Relaxed structures from a DFT study of the Σ13 (001) twist grain boundary in fcc Ir

They can include metastable forms and reference structures, such as a clean host or a free molecule. Learned potentials proposed many of the starting structures, and made any amorphous part.

One form of the boundary (Ir182), relaxed in r2SCAN:
182
Lattice="9.8028 0 -0.0007 0 9.8028 -0.0011 0.7477 1.5205 27.4146" pbc="T T T"
Ir 7.726 4.334 0.941
Ir 0.19 5.849 0.947
Ir 6.214 6.599 0.943
Ir 8.481 8.103 0.943
Ir 6.983 0.563 0.98
Ir 3.204 1.315 0.956
Ir 9.23 2.073 0.981
Ir 5.477 2.821 0.962
Ir 1.703 3.588 0.967
Ir 3.962 5.093 0.983
Ir 2.452 7.354 0.978
Ir 4.709 8.859 0.963
Ir 0.936 9.617 0.962
Ir 8.108 6.22 2.839
Ir 8.86 0.194 2.896
Ir 5.068 0.92 2.892
Ir 1.345 1.718 2.893
Ir 7.351 2.445 2.897
Ir 3.606 3.187 2.892
Ir 9.602 3.952 2.871
Ir 5.844 4.725 2.874
Ir 2.074 5.47 2.895
Ir 4.331 6.973 2.896
Ir 0.566 7.721 2.873
Ir 6.609 8.485 2.877
Ir 2.807 9.255 2.893
Ir 5.494 2.837 4.763
Ir 1.687 3.608 4.76
Ir 7.751 4.366 4.795
Ir 0.159 5.865 4.792
Ir 6.25 6.577 4.795
Ir 8.461 8.074 4.795
Ir 4.723 8.837 4.764
Ir 0.918 9.604 4.765
Ir 6.898 0.564 4.856
Ir 3.204 1.322 4.913
Ir 9.317 2.074 4.856
Ir 3.958 5.015 4.854
Ir 2.451 7.431 4.858
Ir 7.434 2.499 6.591
Ir 2.025 5.547 6.589
Ir 4.386 6.895 6.592
Ir 8.781 9.942 6.59
Ir 9.661 3.979 6.669
Ir 5.865 4.665 6.669
Ir 0.543 7.771 6.669
Ir 6.554 8.464 6.67
Ir 8.106 6.22 6.916
Ir 1.345 1.121 6.994
Ir 5.061 1.529 6.997
Ir 3 3.181 6.995
Ir 3.409 9.267 6.996
Ir 3.199 1.325 8.891
Ir 0.943 2.876 8.873
Ir 4.755 3.581 8.873
Ir 8.452 4.323 8.898
Ir 6.198 5.877 8.898
Ir 10.002 6.576 8.904
Ir 7.751 8.126 8.904
Ir 1.647 8.87 8.868
Ir 5.457 9.575 8.871
Ir 9.237 0.6 9.008
Ir 6.97 2.047 9.008
Ir 2.479 5.091 9.008
Ir 3.921 7.36 9.005
Ir 1.33 0.959 10.833
Ir 5.071 1.688 10.83
Ir 8.863 2.478 10.806
Ir 2.838 3.197 10.831
Ir 6.59 3.974 10.817
Ir 0.553 4.711 10.813
Ir 4.353 5.466 10.805
Ir 8.103 6.224 10.794
Ir 2.045 6.989 10.803
Ir 5.851 7.735 10.814
Ir 9.616 8.483 10.816
Ir 3.565 9.253 10.832
Ir 7.339 9.975 10.808
Ir 6.979 2.099 12.733
Ir 0.948 2.827 12.749
Ir 4.701 3.577 12.749
Ir 2.432 5.101 12.727
Ir 9.978 6.62 12.743
Ir 3.971 7.35 12.74
Ir 7.708 8.095 12.737
Ir 5.447 9.628 12.743
Ir 9.232 10.357 12.733
Ir 3.2 1.324 12.78
Ir 8.495 4.352 12.75
Ir 6.227 5.832 12.75
Ir 1.701 8.874 12.756
Ir 7.349 9.997 14.635
Ir 1.316 0.963 14.681
Ir 5.101 1.693 14.672
Ir 8.848 2.446 14.658
Ir 2.84 3.225 14.678
Ir 6.578 3.97 14.674
Ir 0.571 4.701 14.672
Ir 4.322 5.488 14.664
Ir 8.117 6.219 14.688
Ir 2.053 6.969 14.665
Ir 5.847 7.743 14.666
Ir 9.601 8.493 14.665
Ir 3.57 9.221 14.681
Ir 3.21 1.345 16.607
Ir 6.983 2.068 16.583
Ir 0.933 2.837 16.599
Ir 4.697 3.586 16.601
Ir 8.503 4.331 16.612
Ir 2.445 5.097 16.621
Ir 6.196 5.854 16.61
Ir 9.995 6.609 16.602
Ir 3.959 7.347 16.598
Ir 7.71 8.124 16.584
Ir 1.686 8.842 16.609
Ir 5.478 9.632 16.584
Ir 9.219 10.361 16.582
Ir 6.627 3.96 18.41
Ir 8.07 6.229 18.407
Ir 3.579 9.274 18.407
Ir 1.312 10.721 18.407
Ir 5.091 1.745 18.543
Ir 8.901 2.45 18.547
Ir 2.797 3.194 18.511
Ir 0.547 4.744 18.51
Ir 4.351 5.443 18.516
Ir 2.097 6.997 18.516
Ir 5.793 7.739 18.542
Ir 9.606 8.444 18.541
Ir 7.35 9.996 18.524
Ir 7.139 2.053 20.419
Ir 7.549 8.14 20.42
Ir 5.488 9.791 20.418
Ir 9.204 10.199 20.421
Ir 2.442 5.1 20.499
Ir 3.995 2.857 20.744
Ir 10.006 3.55 20.746
Ir 4.684 6.655 20.745
Ir 0.887 7.341 20.745
Ir 1.767 1.379 20.825
Ir 6.163 4.425 20.823
Ir 8.523 5.773 20.826
Ir 3.115 8.821 20.824
Ir 7.345 9.998 22.501
Ir 9.63 1.716 22.65
Ir 2.088 3.246 22.62
Ir 8.098 3.89 22.556
Ir 4.298 4.744 22.62
Ir 10.389 5.456 22.623
Ir 6.59 6.305 22.56
Ir 2.798 6.954 22.62
Ir 1.232 9.247 22.559
Ir 3.65 10.756 22.559
Ir 5.826 2.484 22.651
Ir 8.861 7.712 22.655
Ir 5.055 8.484 22.652
Ir 7.742 2.065 24.521
Ir 3.939 2.835 24.538
Ir 9.982 3.599 24.541
Ir 6.217 4.348 24.519
Ir 8.475 5.851 24.52
Ir 4.704 6.596 24.541
Ir 0.946 7.368 24.544
Ir 6.942 8.133 24.522
Ir 3.197 8.875 24.518
Ir 9.204 9.602 24.522
Ir 5.481 10.4 24.523
Ir 1.689 11.126 24.519
Ir 2.441 5.101 24.576
Ir 8.096 3.967 26.437
Ir 6.586 6.227 26.432
Ir 8.845 7.732 26.448
Ir 1.319 9.247 26.434
Ir 3.566 10.757 26.435
Ir 9.613 1.703 26.453
Ir 5.84 2.462 26.452
Ir 2.067 3.217 26.472
Ir 4.334 4.721 26.472
Ir 10.358 5.472 26.468
Ir 2.823 6.986 26.473
Ir 5.071 8.5 26.453
Ir 7.344 10.005 26.459

The cleaved cell (Ir8), relaxed in r2SCAN:
8
Lattice="2.2622 1.5081 0 -1.5081 2.2622 0 0 0 28.3799" pbc="T T F"
Ir 0.384 1.892 7.548
Ir 0.007 0.007 9.361
Ir 0.384 1.892 11.304
Ir 0.007 0.007 13.235
Ir 0.384 1.892 15.145
Ir 0.007 0.007 17.076
Ir 0.384 1.892 19.019
Ir 0.007 0.007 20.832
